Relaxed point defects in Sr6Ru3O14 (P3)

Each is one defect in a periodic cell, named by the atoms that it adds and removes. Nearby atoms may have rearranged, and its site needn't be the most stable one. Unless it was free, the lattice is the bulk crystal's, which may come from another functional.

One O vacancy (O55Ru12Sr24), relaxed in r2SCAN:
91
Lattice="-4.4268 -7.6449 -5.2977 4.432 -7.6587 5.3138 4.5066 -7.6803 26.4725" pbc="T T T"
Sr -2.689 -5.954 -3.125
O -1.512 -9.621 -1.385
O -1.655 -5.597 -0.836
Sr -0.548 -7.564 -0.002
Sr -1.822 -12.009 0.055
Ru -0.019 -0.279 0.093
O -0.395 -13.943 0.859
O 0.301 -11.145 1.461
O -0.334 -6.651 2.412
O 1.563 -4.528 2.445
Sr 0.614 -2.248 2.674
Ru 0.125 -10.118 2.899
O 0.056 -15.144 3.594
O -1.453 -9.74 3.606
Ru 0.025 -5.094 3.563
O 1.458 -9.286 3.709
O 1.262 -6.223 4.61
O 0.369 -3.519 4.73
Sr -0.5 -7.748 5.302
Ru 0.16 -15.109 5.376
Sr 2.444 -11.057 5.454
O -0.249 -13.519 6.191
O 1.598 -15.665 6.335
O 3.236 -8.881 6.408
O 0.006 -10.193 6.497
O -0.291 -6.76 7.658
O 1.582 -4.595 7.691
Sr 2.169 -7.03 7.808
Sr 1.695 -13.639 7.939
O 3.187 -11.617 7.851
Ru -0.011 -10.176 8.279
O 0.279 -11.775 9.041
O 1.245 -9.155 9.043
O 1.238 -6.118 9.905
O 2.909 -13.317 10.013
Sr 2.456 -10.959 10.568
Sr 2.419 -4.144 10.579
O 3.361 -8.656 11.385
O 1.542 -15.9 11.464
O -0.35 -13.843 11.474
O 0.062 -10.229 11.772
Sr 1.745 -13.702 12.919
O 3.192 -11.694 12.911
Sr 2.209 -6.973 12.947
Sr 5.011 -9.968 12.956
Ru 0.063 -10.24 13.55
Ru 4.415 -12.761 14.033
O 0.086 -15.289 14.205
O 4.423 -7.691 14.188
O 0.269 -11.841 14.307
O 1.332 -9.222 14.289
O 2.913 -17.277 14.366
O 2.852 -13.331 15.124
O 4.664 -11.101 15.135
Sr 2.606 -19.612 15.919
Sr 3.926 -15.334 15.9
Sr 2.406 -11.098 15.946
Ru 0.105 -15.125 15.98
Ru 4.354 -7.839 15.964
O 1.612 -15.703 16.852
O -0.282 -13.612 16.887
O 3.19 -8.835 16.922
O 6.009 -12.21 18.242
O 4.155 -14.389 18.292
O 3.205 -11.681 18.368
Sr 5.025 -9.945 18.443
Sr 1.747 -13.702 18.506
Ru 4.502 -12.785 19.395
O 2.985 -17.276 19.587
O 5.79 -13.864 20.435
O 4.835 -11.192 20.525
O 2.979 -13.351 20.577
Sr 2.514 -10.977 21.11
Sr 2.494 -19.449 21.222
Sr 4.066 -15.418 21.183
O 3.34 -8.681 22.024
O 1.662 -15.958 22.085
O 4.463 -17.833 22.438
O 3.319 -11.694 23.436
O 4.216 -14.394 23.543
Sr 5.052 -9.936 23.544
O 6.088 -12.215 23.567
Sr 6.669 -14.653 23.743
Ru 4.47 -17.84 24.219
Ru 4.479 -12.726 24.585
O 4.476 -7.739 24.796
O 4.773 -19.461 24.92
O 5.715 -16.802 24.995
O 4.728 -11.081 25.712
O 5.717 -13.746 25.805
Sr 6.649 -14.68 28.943
